Relaxed crystal structures

Sr2MgP2 (Pnma), relaxed in r2SCAN+rVV10:
{"group": "Pnma", "cell": {"a": 7.449, "b": 4.344, "c": 16.622}, "sites": [["Sr", "4c", 0.7798, 0.75, 0.451], ["Sr", "4c", 0.4515, 0.75, 0.286], ["Mg", "4c", 0.1004, 0.25, 0.3446], ["P", "4c", 0.7488, 0.25, 0.3088], ["P", "4c", 0.1845, 0.75, 0.4179]]}

Sr3Mg3P4 (Cmc21), relaxed in r2SCAN+rVV10:
{"group": "Cmc2_1", "cell": {"a": 4.304, "b": 16.493, "c": 14.05}, "sites": [["Sr", "4a", 0, 0.3368, 0.861], ["Sr", "4a", 0, 0.4986, 0.1984], ["Sr", "4a", 0, 0.1075, 0.9618], ["Mg", "4a", 0, 0.8923, 0.0364], ["Mg", "4a", 0, 0.7175, 0.1278], ["Mg", "4a", 0, 0.7082, 0.7712], ["P", "4a", 0, 0.4755, -0.0119], ["P", "4a", 0, 0.7443, 0.9537], ["P", "4a", 0, 0.862, 0.2222], ["P", "4a", 0, 0.8562, 0.6952]]}

Sr2MgP2 (P21/c), relaxed in r2SCAN+rVV10:
{"group": "P2_1/n", "cell": {"a": 9.27, "b": 7.576, "c": 7.47, "beta": 93.27}, "sites": [["Sr", "4e", 0.1564, 0.6688, -0.0371], ["Sr", "4e", 0.5839, 0.7562, -0.0152], ["Mg", "4e", 0.1229, 0.069, 0.1382], ["P", "4e", 0.1482, 0.389, 0.2569], ["P", "4e", 0.6176, 0.4442, 0.287]]}

Sr2BeP2 (P21/c), relaxed in r2SCAN+rVV10:
{"group": "P2_1/n", "cell": {"a": 8.782, "b": 7.098, "c": 7.316, "beta": 93.39}, "sites": [["Sr", "4e", 0.1492, 0.6735, -0.0389], ["Sr", "4e", 0.5972, 0.7595, -0.0171], ["Be", "4e", 0.1217, 0.0573, 0.1462], ["P", "4e", 0.1553, 0.3761, 0.2598], ["P", "4e", 0.602, 0.4289, 0.3146]]}

Sr2MgP2 (P21/c), relaxed in r2SCAN+rVV10:
{"group": "P2_1/c", "cell": {"a": 9.093, "b": 7.775, "c": 7.553, "beta": 97.34}, "sites": [["Sr", "4e", 0.1698, 0.6614, 0.0502], ["Sr", "4e", 0.5806, 0.769, 0.0257], ["Mg", "4e", 0.1196, 0.085, 0.1501], ["P", "4e", 0.0917, 0.3756, 0.3009], ["P", "4e", 0.6324, 0.4391, 0.2468]]}
